Relaxed point defects in CuGaTeSe (I212121)

Each is one defect in a periodic cell, named by the atoms that it adds and removes. Nearby atoms may have rearranged, and its site needn't be the most stable one. Unless it was free, the lattice is the bulk crystal's, which may come from another functional.

Co in place of one Cu atom (CoCu11Ga12Se12Te12, charge +2, atomic moments summing to 1.9 μB), loosely relaxed in r2SCAN+rVV10:
48
Lattice="-2.8944 -8.724 -5.7419 2.8944 -8.724 5.7419 -11.5778 0 0" pbc="T T T"
Cu -8.669 -7.259 -4.459
Co -2.884 -7.295 -4.488
Ga -11.563 -10.182 -4.35
Ga -5.791 -10.201 -4.423
Te -7.324 -11.61 -2.867
Te -1.56 -11.64 -2.864
Te -10.027 -8.709 -2.872
Te -4.266 -8.73 -2.882
Te -7.341 -5.813 -2.861
Te -1.537 -5.82 -2.88
Ga -11.551 -13.068 -1.386
Ga -5.788 -13.073 -1.364
Cu -8.685 -10.155 -1.285
Cu -2.895 -10.165 -1.278
Ga -11.584 -7.287 -1.34
Ga -5.789 -7.231 -1.333
Cu -8.694 -4.359 -1.272
Cu -2.921 -4.368 -1.296
Se -7.23 -14.538 -0.005
Se -1.422 -14.542 0.004
Se -10.129 -11.616 -0.015
Se -4.332 -11.631 -0.003
Se -7.214 -8.73 -0.003
Se -1.461 -8.722 0.019
Se -10.138 -5.817 -0.008
Se -4.327 -5.807 0.022
Se -7.244 -2.908 0.002
Se -1.44 -2.938 -0.025
Se -4.342 -0.003 -0.001
Ga -8.683 -13.066 1.326
Cu -5.778 -10.184 1.287
Cu 0.013 -10.171 1.282
Ga -8.672 -7.262 1.341
Cu 0.008 -4.366 1.277
Cu -5.772 -4.336 1.285
Ga -2.9 -13.062 1.391
Ga -2.896 -7.265 1.397
Te -7.128 -5.811 2.847
Te -7.139 -11.649 2.864
Te -1.346 -11.609 2.872
Te -4.456 -8.73 2.888
Te 1.347 -8.705 2.859
Te -1.336 -5.812 2.885
Ga -8.711 -10.192 4.338
Ga -2.906 -10.166 4.391
Cu -5.799 -7.251 4.456
Cu 0.007 -7.266 4.473
Se -7.239 -8.738 5.715

Co in place of one Cu atom (CoCu11Ga12Se12Te12, charge +4, atomic moments summing to 3.5 μB), loosely relaxed in r2SCAN+rVV10:
48
Lattice="-2.8944 -8.724 -5.7419 2.8944 -8.724 5.7419 -11.5778 0 0" pbc="T T T"
Cu -8.669 -7.264 -4.46
Co -2.884 -7.281 -4.465
Ga -11.554 -10.173 -4.36
Ga -5.798 -10.186 -4.42
Te -7.332 -11.624 -2.874
Te -1.559 -11.628 -2.863
Te -10.001 -8.716 -2.862
Te -4.277 -8.729 -2.88
Te -7.352 -5.809 -2.859
Te -1.517 -5.822 -2.872
Ga -11.553 -13.063 -1.387
Ga -5.782 -13.065 -1.36
Cu -8.675 -10.177 -1.27
Cu -2.89 -10.157 -1.278
Ga -11.575 -7.29 -1.323
Ga -5.797 -7.23 -1.321
Cu -8.705 -4.353 -1.276
Cu -2.912 -4.372 -1.296
Se -7.22 -14.55 -0.012
Se -1.418 -14.559 -0.013
Se -10.13 -11.617 -0.005
Se -4.325 -11.62 -0.006
Se -7.232 -8.727 0.004
Se -1.454 -8.736 0.021
Se -10.143 -5.805 -0.001
Se -4.33 -5.798 0.016
Se -7.245 -2.913 -0.003
Se -1.454 -2.947 -0.011
Ga -8.665 -13.073 1.33
Cu -5.783 -10.186 1.281
Cu 0.007 -10.18 1.283
Cu 0.017 -4.356 1.283
Cu -5.781 -4.343 1.27
Ga -2.897 -13.077 1.356
Ga -8.682 -7.253 1.359
Ga -2.892 -7.26 1.373
Te -7.117 -5.813 2.846
Te -7.144 -11.627 2.868
Te -1.34 -11.638 2.862
Te -4.45 -8.717 2.873
Te 1.331 -8.721 2.865
Te -1.332 -5.811 2.865
Ga -8.726 -10.186 4.376
Ga -2.901 -10.169 4.37
Cu -5.8 -7.261 4.46
Cu -0.008 -7.263 4.461
Se -7.243 -8.729 5.731
Se -1.451 -8.713 5.728

Co in place of one Cu atom (CoCu11Ga12Se12Te12, atomic moments summing to 1.9 μB), loosely relaxed in r2SCAN+rVV10:
48
Lattice="-2.8944 -8.724 -5.7419 2.8944 -8.724 5.7419 -11.5778 0 0" pbc="T T T"
Co -2.894 -7.261 -4.606
Cu -8.672 -7.261 -4.457
Ga -11.53 -10.217 -4.361
Ga -5.764 -10.186 -4.388
Te -7.319 -11.611 -2.871
Te -1.545 -11.631 -2.868
Te -10.035 -8.711 -2.865
Te -4.219 -8.685 -2.921
Te -7.332 -5.805 -2.87
Te -1.57 -5.85 -2.915
Ga -11.571 -13.071 -1.365
Ga -5.796 -13.075 -1.361
Ga -11.602 -7.265 -1.366
Ga -5.773 -7.272 -1.378
Cu -8.684 -10.16 -1.283
Cu -2.908 -10.143 -1.304
Cu -8.69 -4.363 -1.274
Cu -2.902 -4.379 -1.306
Se -7.232 -14.525 0.006
Se -1.476 -14.486 0.015
Se -10.121 -11.629 -0.003
Se -4.36 -11.599 -0.016
Se -7.224 -8.714 -0.004
Se -1.453 -8.722 0.014
Se -10.139 -5.826 -0.003
Se -4.328 -5.836 0.007
Se -7.211 -2.931 0
Se -1.448 -2.929 -0.019
Se -10.108 -0.057 0.026
Se -4.336 -0.014 0.008
Cu -5.792 -10.162 1.299
Cu 0.017 -10.165 1.286
Cu -5.754 -4.367 1.295
Cu 0.002 -4.36 1.284
Ga -8.694 -13.087 1.366
Ga -2.933 -13.03 1.373
Ga -8.675 -7.264 1.352
Ga -2.898 -7.281 1.384
Te -7.144 -11.642 2.872
Te -1.352 -11.615 2.87
Te -4.448 -8.72 2.903
Te 1.364 -8.711 2.875
Te -7.138 -5.813 2.875
Te -1.355 -5.813 2.884
Ga -8.683 -10.193 4.373
Ga -2.889 -10.178 4.388
Cu -5.814 -7.261 4.495
Cu 0.004 -7.262 4.474

Co in place of one Cu atom (CoCu11Ga12Se12Te12, charge -1, atomic moments summing to 1.2 μB), relaxed in r2SCAN+rVV10:
48
Lattice="-2.8944 -8.724 -5.7419 2.8944 -8.724 5.7419 -11.5778 0 0" pbc="T T T"
Se -13.062 -8.686 -5.705
Co -2.837 -7.217 -4.538
Ga -11.57 -10.183 -4.413
Ga -5.758 -10.148 -4.366
Cu -8.68 -7.26 -4.446
Te -7.325 -11.598 -2.869
Te -10.07 -8.705 -2.871
Te -4.183 -8.656 -2.938
Te -7.296 -5.822 -2.88
Te -1.601 -5.82 -2.887
Te -1.524 -11.627 -2.844
Ga -11.595 -13.128 -1.356
Ga -5.807 -13.063 -1.356
Ga -5.766 -7.302 -1.376
Ga -11.6 -7.231 -1.352
Cu -8.72 -10.165 -1.287
Cu -2.917 -10.139 -1.311
Cu -8.661 -4.371 -1.302
Cu -2.895 -4.353 -1.261
Se -1.429 -14.62 0.01
Se -7.235 -14.534 0.004
Se -10.137 -11.662 -0.009
Se -4.371 -11.597 -0.025
Se -7.249 -8.728 -0.001
Se -1.447 -8.729 0.015
Se -10.116 -5.8 0.016
Se -4.331 -5.839 0.01
Se -7.206 -2.935 -0.015
Se -1.443 -2.894 0.006
Se -4.346 -0.01 0.006
Ga -2.885 -13.085 1.302
Cu -5.806 -10.173 1.301
Cu 0.01 -10.193 1.285
Cu -5.746 -4.353 1.279
Cu 0.009 -4.339 1.301
Ga -8.699 -13.096 1.376
Ga -8.673 -7.259 1.359
Ga -2.895 -7.287 1.374
Te -7.159 -11.642 2.886
Te -1.356 -11.645 2.867
Te -4.44 -8.736 2.895
Te 1.359 -8.724 2.855
Te -7.118 -5.805 2.86
Te -1.367 -5.806 2.877
Ga -8.677 -10.154 4.394
Ga -2.88 -10.197 4.383
Cu -0.019 -7.281 4.445
Cu -5.801 -7.266 4.475

Co in place of one Cu atom (CoCu11Ga12Se12Te12, charge +1, atomic moments summing to 2.7 μB), loosely relaxed in r2SCAN+rVV10:
48
Lattice="-2.8944 -8.724 -5.7419 2.8944 -8.724 5.7419 -11.5778 0 0" pbc="T T T"
Cu -8.673 -7.258 -4.46
Co -2.883 -7.297 -4.491
Ga -5.794 -10.204 -4.423
Ga -11.559 -10.189 -4.346
Te -7.319 -11.61 -2.868
Te -1.558 -11.637 -2.867
Te -10.031 -8.706 -2.869
Te -4.266 -8.73 -2.883
Te -7.338 -5.809 -2.865
Te -1.536 -5.823 -2.882
Ga -11.553 -13.068 -1.385
Ga -5.787 -13.078 -1.364
Cu -8.68 -10.155 -1.285
Cu -2.894 -10.163 -1.278
Ga -11.583 -7.295 -1.338
Ga -5.789 -7.231 -1.338
Cu -8.692 -4.359 -1.271
Cu -2.915 -4.364 -1.296
Se -7.232 -14.532 -0.002
Se -1.422 -14.535 0.007
Se -10.13 -11.619 -0.015
Se -4.333 -11.634 -0.003
Se -7.211 -8.722 -0.006
Se -1.464 -8.718 0.023
Se -10.138 -5.824 -0.008
Se -4.328 -5.81 0.02
Se -7.244 -2.901 -0.002
Se -1.438 -2.93 -0.023
Se -4.341 -0.004 -0.001
Ga -8.686 -13.068 1.328
Cu -5.781 -10.183 1.287
Cu 0.009 -10.172 1.283
Ga -8.673 -7.267 1.343
Cu 0.005 -4.365 1.276
Cu -5.777 -4.335 1.283
Ga -2.903 -13.066 1.393
Ga -2.898 -7.267 1.397
Te -7.141 -11.648 2.865
Te -1.353 -11.609 2.874
Te -4.451 -8.731 2.886
Te 1.351 -8.704 2.855
Te -7.135 -5.807 2.852
Te -1.342 -5.809 2.886
Ga -8.71 -10.195 4.337
Ga -2.901 -10.17 4.391
Cu 0.012 -7.262 4.472
Cu -5.796 -7.25 4.454
Se -7.232 -8.747 5.717

Ru in place of one Cu atom (Cu11Ga12RuSe12Te12, charge +1), loosely relaxed in r2SCAN+rVV10:
48
Lattice="-2.8944 -8.724 -5.7419 2.8944 -8.724 5.7419 -11.5778 0 0" pbc="T T T"
Se -7.215 -8.729 -5.729
Ru -2.919 -7.278 -4.778
Cu -8.667 -7.259 -4.459
Ga -5.75 -10.204 -4.431
Ga -11.449 -10.319 -4.323
Te -4.151 -8.657 -2.992
Te -1.659 -5.899 -3.006
Te -7.298 -11.595 -2.869
Te -1.553 -11.639 -2.856
Te -10.022 -8.718 -2.873
Te -7.327 -5.795 -2.885
Ga -5.789 -13.075 -1.361
Ga -11.633 -7.29 -1.405
Ga -5.741 -7.239 -1.403
Ga -11.571 -13.039 -1.34
Cu -8.661 -10.141 -1.282
Cu -2.894 -10.107 -1.312
Cu -8.7 -4.391 -1.276
Cu -2.928 -4.414 -1.335
Se -7.235 -14.538 -0.006
Se -10.111 -11.59 -0.004
Se -4.415 -11.506 -0.045
Se -7.21 -8.682 -0.023
Se -1.452 -8.72 0.032
Se -10.18 -5.828 -0.027
Se -4.31 -5.84 0.03
Se -7.177 -2.999 -0.006
Se -1.45 -2.985 -0.042
Se -1.561 -14.37 0.087
Se -10.03 -0.155 0.079
Ga -8.707 -13.095 1.315
Cu -5.845 -10.132 1.323
Cu 0.035 -10.138 1.307
Ga -8.685 -7.246 1.327
Cu -5.733 -4.393 1.34
Cu -0.001 -4.376 1.301
Ga -3.026 -12.887 1.406
Ga -2.896 -7.295 1.423
Te -7.157 -11.684 2.858
Te -1.349 -11.58 2.882
Te -4.477 -8.732 2.938
Te 1.398 -8.701 2.902
Te -7.16 -5.817 2.905
Te -1.327 -5.836 2.925
Ga -8.673 -10.234 4.377
Ga -2.89 -10.172 4.42
Cu -5.865 -7.286 4.53
Cu 0.09 -7.252 4.537

Ru in place of one Cu atom (Cu11Ga12RuSe12Te12, charge +3), loosely relaxed in r2SCAN+rVV10:
48
Lattice="-2.8944 -8.724 -5.7419 2.8944 -8.724 5.7419 -11.5778 0 0" pbc="T T T"
Se -7.221 -8.726 -5.726
Ru -2.912 -7.324 -4.606
Cu -8.668 -7.263 -4.458
Ga -5.769 -10.219 -4.441
Ga -11.503 -10.234 -4.332
Te -1.636 -5.875 -2.952
Te -7.3 -11.6 -2.856
Te -1.579 -11.626 -2.878
Te -10.026 -8.706 -2.87
Te -4.207 -8.678 -2.916
Te -7.33 -5.833 -2.858
Ga -5.778 -13.082 -1.359
Ga -11.559 -13.036 -1.373
Ga -11.615 -7.313 -1.353
Cu -8.672 -10.146 -1.281
Cu -2.879 -10.144 -1.271
Ga -5.785 -7.209 -1.284
Cu -8.695 -4.383 -1.278
Cu -2.924 -4.377 -1.31
Se -7.224 -14.554 -0.012
Se -10.128 -11.599 -0.021
Se -4.362 -11.575 -0.013
Se -7.222 -8.716 0.009
Se -1.47 -8.715 0.041
Se -10.161 -5.824 -0.03
Se -4.306 -5.791 0.045
Se -7.226 -2.95 -0.024
Se -1.423 -2.961 -0.049
Se -10.057 -0.054 -0.032
Se -1.474 -14.503 0.059
Ga -8.703 -13.09 1.283
Cu -5.818 -10.176 1.299
Cu 0.014 -10.174 1.289
Ga -8.69 -7.247 1.336
Cu 0.012 -4.37 1.27
Cu -5.769 -4.326 1.305
Ga -2.969 -12.978 1.438
Ga -2.887 -7.261 1.437
Te -7.149 -11.699 2.84
Te -1.349 -11.59 2.885
Te -4.469 -8.745 2.895
Te 1.358 -8.703 2.866
Te -7.145 -5.793 2.859
Te -1.297 -5.816 2.916
Ga -8.695 -10.211 4.313
Ga -2.906 -10.154 4.419
Cu -5.797 -7.241 4.44
Cu 0.052 -7.271 4.514

Ru in place of one Cu atom (Cu11Ga12RuSe12Te12, charge -1), loosely relaxed in r2SCAN+rVV10:
48
Lattice="-2.8944 -8.724 -5.7419 2.8944 -8.724 5.7419 -11.5778 0 0" pbc="T T T"
Cu -8.683 -7.255 -4.455
Ga -5.75 -10.173 -4.405
Ga -11.669 -10.254 -4.305
Te -4.141 -8.648 -3.023
Te -1.583 -5.802 -2.992
Te -7.306 -11.628 -2.918
Te -10.056 -8.731 -2.904
Te -7.416 -5.817 -2.792
Te -12.908 -11.785 -2.729
Cu -2.832 -10.186 -1.462
Ga -5.782 -13.063 -1.373
Ga -11.604 -7.27 -1.423
Ga -5.744 -7.304 -1.447
Cu -2.89 -4.333 -1.355
Cu -8.7 -10.198 -1.337
Cu -8.737 -4.387 -1.18
Ga -10.96 -13.98 -0.624
Se -4.441 -11.475 -0.067
Se -7.266 -8.724 -0.073
Se -4.294 -5.847 -0.076
Se -10.03 -17.373 0.028
Se -7.218 -14.48 0.017
Se -1.852 -14.308 0.02
Se -10.08 -11.694 -0.023
Se -1.445 -8.738 -0.043
Se -10.229 -5.827 0.031
Se -7.241 -2.888 -0.01
Se -1.428 -2.918 -0.033
Se -4.363 -0.025 0.003
Ru -0.047 -15.734 0.929
Cu 0.035 -10.195 1.245
Cu -5.684 -4.314 1.155
Cu -5.844 -10.083 1.296
Ga -8.67 -7.255 1.32
Ga -2.843 -7.263 1.333
Ga -8.61 -12.97 1.421
Ga -3.174 -12.924 1.441
Cu 0.056 -4.224 1.363
Te -7.09 -5.772 2.719
Te -1.401 -11.61 2.833
Te -4.401 -8.687 2.857
Te 1.372 -8.715 2.864
Te -1.329 -5.795 2.864
Te -7.081 -11.569 2.963
Ga -2.917 -10.174 4.383
Ga -8.65 -10.099 4.439
Cu -5.737 -7.183 4.396
Cu -0.006 -7.296 4.486

Ru in place of one Cu atom (Cu11Ga12RuSe12Te12, charge -3), loosely relaxed in r2SCAN+rVV10:
48
Lattice="-2.8944 -8.724 -5.7419 2.8944 -8.724 5.7419 -11.5778 0 0" pbc="T T T"
Cu -8.707 -7.248 -4.462
Ga -11.725 -10.203 -4.372
Ga -5.734 -10.086 -4.364
Te -4.091 -8.579 -3.02
Te -7.341 -11.571 -2.914
Te -10.114 -8.699 -2.919
Te -7.35 -5.822 -2.859
Te -1.552 -5.697 -2.808
Te -12.888 -11.761 -2.742
Cu -2.833 -10.18 -1.494
Ga -5.829 -13.04 -1.396
Ga -5.755 -7.318 -1.448
Ga -11.572 -7.199 -1.361
Cu -8.734 -10.134 -1.334
Cu -8.699 -4.409 -1.246
Cu -2.906 -4.264 -1.208
Ga -10.947 -14.004 -0.501
Se -1.839 -14.593 -0.116
Se -4.421 -11.503 -0.129
Se -4.334 -5.84 -0.061
Se -10.125 -17.308 0.028
Se -7.232 -14.486 0.001
Se -10.068 -11.669 -0.02
Se -7.293 -8.702 -0.038
Se -1.431 -8.739 -0.045
Se -7.253 -2.918 -0.027
Se -1.414 -2.839 0.037
Se -4.447 -0.084 -0.01
Se -10.143 -5.804 0.083
Ru 0.058 -15.651 1.127
Cu -5.809 -10.1 1.237
Cu -5.704 -4.302 1.181
Ga -3.02 -13.051 1.26
Cu 0.055 -10.198 1.257
Ga -2.87 -7.272 1.287
Ga -8.629 -12.983 1.448
Ga -8.652 -7.235 1.404
Cu 0.063 -4.217 1.379
Te -1.355 -11.684 2.795
Te -4.388 -8.72 2.83
Te -7.069 -5.758 2.8
Te -1.399 -5.77 2.797
Te -7.054 -11.568 2.91
Te 1.375 -8.732 2.882
Ga -2.915 -10.274 4.32
Cu -0.24 -7.407 4.343
Ga -8.606 -10.103 4.45
Cu -5.73 -7.252 4.393

Ru in place of one Cu atom (Cu11Ga12RuSe12Te12, charge -2, atomic moments summing to 0.8 μB), loosely relaxed in r2SCAN+rVV10:
48
Lattice="-2.8944 -8.724 -5.7419 2.8944 -8.724 5.7419 -11.5778 0 0" pbc="T T T"
Cu -8.696 -7.25 -4.451
Ga -5.745 -10.137 -4.388
Ga -11.692 -10.228 -4.343
Te -4.129 -8.633 -3.018
Te -7.314 -11.601 -2.913
Te -10.085 -8.717 -2.905
Te -1.551 -5.76 -2.882
Te -7.393 -5.809 -2.817
Te -12.899 -11.767 -2.743
Cu -2.835 -10.189 -1.472
Ga -5.755 -7.31 -1.456
Ga -5.794 -13.053 -1.377
Ga -11.574 -7.223 -1.378
Cu -8.724 -10.178 -1.335
Cu -2.888 -4.302 -1.293
Cu -8.72 -4.383 -1.201
Ga -10.945 -14.014 -0.562
Se -1.874 -14.412 -0.094
Se -4.419 -11.498 -0.074
Se -7.272 -8.721 -0.062
Se -1.437 -8.737 -0.05
Se -4.315 -5.848 -0.081
Se -10.066 -17.358 0.007
Se -7.222 -14.473 0.022
Se -10.075 -11.698 -0.017
Se -7.232 -2.897 -0.014
Se -1.424 -2.877 -0.002
Se -4.403 -0.047 0.002
Se -10.173 -5.814 0.071
Ru -0.022 -15.706 1.02
Cu 0.042 -10.202 1.241
Cu -5.675 -4.309 1.162
Cu -5.825 -10.092 1.274
Ga -2.864 -7.271 1.298
Ga -3.086 -12.995 1.367
Ga -8.649 -7.253 1.362
Cu 0.052 -4.219 1.375
Ga -8.624 -12.979 1.457
Te -1.382 -11.639 2.818
Te -4.396 -8.693 2.847
Te -7.078 -5.756 2.752
Te -1.378 -5.784 2.816
Te -7.073 -11.561 2.946
Te 1.367 -8.724 2.862
Ga -2.913 -10.21 4.354
Ga -8.639 -10.095 4.44
Cu -0.145 -7.359 4.396
Cu -5.726 -7.192 4.394

Ru in place of one Cu atom (Cu11Ga12RuSe12Te12, atomic moments summing to 2.5 μB), loosely relaxed in r2SCAN+rVV10:
48
Lattice="-2.8944 -8.724 -5.7419 2.8944 -8.724 5.7419 -11.5778 0 0" pbc="T T T"
Cu -8.672 -7.262 -4.456
Ru -2.888 -7.272 -4.49
Ga -11.546 -10.187 -4.393
Ga -5.802 -10.198 -4.38
Te -7.345 -11.634 -2.862
Te -1.544 -11.603 -2.883
Te -10.04 -8.711 -2.874
Te -7.319 -5.824 -2.867
Te -4.28 -8.764 -2.84
Te -1.516 -5.775 -2.839
Ga -5.794 -13.081 -1.364
Ga -11.577 -13.046 -1.383
Cu -8.692 -10.157 -1.283
Cu -2.887 -10.173 -1.259
Ga -11.573 -7.265 -1.347
Ga -5.797 -7.275 -1.335
Cu -8.682 -4.373 -1.283
Cu -2.916 -4.344 -1.266
Se -1.483 -14.497 -0.055
Se -7.227 -14.54 -0.003
Se -10.124 -11.629 -0.004
Se -4.356 -11.623 -0.002
Se -7.25 -8.717 0.019
Se -1.443 -8.715 0.013
Se -10.124 -5.818 0.012
Se -4.337 -5.824 0.007
Se -7.222 -2.92 -0.019
Se -1.444 -2.91 -0.001
Se -4.347 -0.017 0.003
Ga -8.673 -13.079 1.347
Cu -5.786 -10.157 1.287
Cu 0.012 -10.175 1.286
Cu -5.78 -4.359 1.275
Cu 0.011 -4.35 1.283
Ga -2.915 -13.066 1.364
Ga -8.691 -7.264 1.376
Ga -2.883 -7.263 1.369
Te -7.122 -11.646 2.856
Te -1.354 -11.625 2.866
Te -4.429 -8.715 2.868
Te 1.353 -8.727 2.877
Te -7.146 -5.8 2.866
Te -1.345 -5.805 2.876
Ga -8.681 -10.206 4.353
Ga -2.893 -10.179 4.374
Cu -5.78 -7.245 4.439
Cu -0.016 -7.279 4.458
Se -7.188 -8.767 5.676

Ru in place of one Cu atom (Cu11Ga12RuSe12Te12, charge +2, atomic moments summing to 0.8 μB), loosely relaxed in r2SCAN+rVV10:
48
Lattice="-2.8944 -8.724 -5.7419 2.8944 -8.724 5.7419 -11.5778 0 0" pbc="T T T"
Se -7.211 -8.718 -5.728
Ru -2.915 -7.286 -4.66
Cu -8.66 -7.255 -4.457
Ga -5.76 -10.211 -4.439
Ga -11.476 -10.255 -4.326
Te -1.627 -5.869 -2.968
Te -7.295 -11.594 -2.858
Te -1.558 -11.622 -2.868
Te -10.014 -8.702 -2.867
Te -4.182 -8.684 -2.942
Te -7.325 -5.804 -2.87
Ga -5.777 -13.073 -1.356
Ga -11.55 -13.02 -1.365
Ga -11.618 -7.301 -1.369
Cu -8.657 -10.136 -1.28
Cu -2.88 -10.129 -1.281
Ga -5.756 -7.211 -1.342
Cu -8.69 -4.377 -1.271
Cu -2.925 -4.39 -1.32
Se -7.224 -14.54 -0.006
Se -10.116 -11.579 -0.01
Se -4.383 -11.538 -0.017
Se -7.204 -8.692 -0.008
Se -1.459 -8.714 0.044
Se -10.165 -5.82 -0.028
Se -4.305 -5.805 0.042
Se -7.201 -2.959 -0.006
Se -1.431 -2.969 -0.042
Se -10.055 -0.098 0.019
Se -1.504 -14.416 0.058
Ga -8.697 -13.078 1.293
Cu -5.825 -10.141 1.32
Cu 0.031 -10.142 1.309
Ga -8.676 -7.237 1.329
Cu -5.752 -4.353 1.328
Cu 0.01 -4.369 1.288
Ga -2.988 -12.93 1.425
Ga -2.885 -7.266 1.434
Te -7.147 -11.688 2.851
Te -1.345 -11.577 2.885
Te -4.465 -8.726 2.925
Te 1.39 -8.688 2.884
Te -7.146 -5.8 2.887
Te -1.306 -5.818 2.925
Ga -8.687 -10.224 4.34
Ga -2.894 -10.156 4.423
Cu -5.829 -7.259 4.494
Cu 0.085 -7.252 4.528

Fe in place of one Cu atom (Cu11FeGa12Se12Te12, charge +1, atomic moments summing to 3.7 μB), loosely relaxed in r2SCAN+rVV10:
48
Lattice="-2.8944 -8.724 -5.7419 2.8944 -8.724 5.7419 -11.5778 0 0" pbc="T T T"
Cu -8.672 -7.26 -4.46
Fe -2.887 -7.287 -4.529
Ga -5.813 -10.209 -4.408
Ga -11.527 -10.21 -4.339
Te -7.335 -11.623 -2.863
Te -1.554 -11.63 -2.868
Te -10.024 -8.707 -2.863
Te -4.287 -8.744 -2.872
Te -7.34 -5.81 -2.864
Te -1.509 -5.802 -2.873
Ga -11.54 -13.056 -1.393
Ga -5.792 -13.08 -1.366
Cu -8.681 -10.158 -1.279
Cu -2.892 -10.17 -1.272
Ga -11.577 -7.299 -1.331
Ga -5.797 -7.233 -1.33
Cu -8.69 -4.359 -1.27
Cu -2.913 -4.356 -1.283
Se -7.226 -14.531 0
Se -1.478 -14.493 -0.026
Se -10.126 -11.621 -0.006
Se -4.35 -11.625 -0.007
Se -7.22 -8.721 0
Se -1.462 -8.719 0.02
Se -10.135 -5.825 -0.004
Se -4.327 -5.815 0.015
Se -7.228 -2.911 -0.006
Se -1.441 -2.926 -0.01
Se -10.079 -0.061 -0.038
Se -4.347 -0.008 -0.001
Ga -8.664 -13.061 1.335
Cu -5.782 -10.174 1.291
Cu 0.006 -10.171 1.28
Cu 0.01 -4.365 1.279
Cu -5.776 -4.348 1.278
Ga -2.926 -13.042 1.396
Ga -8.677 -7.269 1.351
Ga -2.895 -7.267 1.388
Te -7.134 -11.638 2.872
Te -1.347 -11.615 2.871
Te -4.44 -8.725 2.881
Te 1.345 -8.708 2.859
Te -7.133 -5.813 2.855
Te -1.351 -5.803 2.878
Ga -8.721 -10.203 4.339
Ga -2.895 -10.174 4.382
Cu -0.014 -7.269 4.458
Cu -5.782 -7.246 4.452

Fe in place of one Cu atom (Cu11FeGa12Se12Te12, charge +3, atomic moments summing to 3.7 μB), loosely relaxed in r2SCAN+rVV10:
48
Lattice="-2.8944 -8.724 -5.7419 2.8944 -8.724 5.7419 -11.5778 0 0" pbc="T T T"
Cu -8.665 -7.264 -4.461
Fe -2.883 -7.275 -4.527
Ga -11.526 -10.204 -4.35
Ga -5.809 -10.194 -4.406
Te -7.344 -11.629 -2.866
Te -1.557 -11.628 -2.866
Te -10.006 -8.715 -2.873
Te -4.282 -8.733 -2.867
Te -7.35 -5.81 -2.862
Te -1.51 -5.808 -2.859
Ga -5.791 -13.065 -1.367
Ga -11.538 -13.042 -1.395
Cu -8.689 -10.167 -1.276
Cu -2.889 -10.161 -1.271
Ga -11.563 -7.298 -1.329
Ga -5.81 -7.232 -1.322
Cu -8.702 -4.364 -1.274
Cu -2.916 -4.359 -1.285
Se -7.216 -14.54 -0.008
Se -1.469 -14.499 -0.033
Se -10.119 -11.623 0.005
Se -4.349 -11.61 -0.014
Se -7.234 -8.735 0.006
Se -1.456 -8.729 0.016
Se -10.139 -5.814 0.003
Se -4.332 -5.803 0.011
Se -7.232 -2.928 -0.01
Se -1.449 -2.939 -0.004
Se -10.094 -0.054 -0.032
Se -4.353 -0.012 -0.007
Ga -8.65 -13.066 1.336
Cu -5.781 -10.177 1.29
Cu 0.017 -10.168 1.275
Cu -5.779 -4.351 1.278
Cu 0.012 -4.364 1.283
Ga -2.929 -13.035 1.38
Ga -8.674 -7.255 1.358
Ga -2.897 -7.26 1.38
Te -7.13 -11.632 2.877
Te -1.337 -11.627 2.856
Te -4.449 -8.727 2.881
Te 1.336 -8.71 2.869
Te -7.118 -5.818 2.86
Te -1.338 -5.811 2.874
Ga -8.73 -10.198 4.347
Ga -2.897 -10.178 4.37
Cu -5.786 -7.256 4.463
Cu -0.021 -7.273 4.466

Fe in place of one Cu atom (Cu11FeGa12Se12Te12, charge -1, atomic moments summing to 2.1 μB), loosely relaxed in r2SCAN+rVV10:
48
Lattice="-2.8944 -8.724 -5.7419 2.8944 -8.724 5.7419 -11.5778 0 0" pbc="T T T"
Se -13.032 -8.715 -5.733
Fe -2.902 -7.254 -4.572
Cu -8.674 -7.267 -4.453
Ga -11.545 -10.194 -4.419
Ga -5.762 -10.174 -4.361
Te -7.345 -11.611 -2.875
Te -1.536 -11.605 -2.871
Te -10.068 -8.702 -2.878
Te -4.186 -8.687 -2.921
Te -7.294 -5.839 -2.877
Te -1.611 -5.829 -2.925
Ga -11.583 -13.067 -1.372
Ga -5.806 -13.058 -1.361
Ga -5.777 -7.332 -1.36
Ga -11.605 -7.213 -1.366
Cu -8.709 -10.146 -1.294
Cu -2.904 -10.142 -1.289
Cu -8.66 -4.392 -1.298
Cu -2.9 -4.361 -1.286
Se -7.221 -14.522 0.009
Se -1.449 -14.525 -0.008
Se -10.12 -11.632 -0.007
Se -4.376 -11.586 -0.018
Se -7.269 -8.727 0.035
Se -1.444 -8.716 0.012
Se -4.32 -5.851 -0.003
Se -10.116 -5.806 0.022
Se -7.193 -2.954 -0.025
Se -1.449 -2.923 0.003
Se -4.344 -0.023 0.007
Ga -2.923 -13.058 1.336
Cu -5.804 -10.16 1.308
Cu 0.02 -10.172 1.28
Cu -5.742 -4.384 1.277
Cu 0.01 -4.349 1.301
Ga -8.696 -13.09 1.379
Ga -8.688 -7.258 1.384
Ga -2.893 -7.284 1.377
Te -7.132 -11.653 2.881
Te -1.348 -11.626 2.86
Te -4.44 -8.724 2.9
Te 1.356 -8.728 2.889
Te -7.126 -5.805 2.881
Te -1.362 -5.807 2.887
Ga -8.67 -10.193 4.39
Ga -2.881 -10.192 4.379
Cu -5.788 -7.253 4.483
Cu -0.011 -7.272 4.468
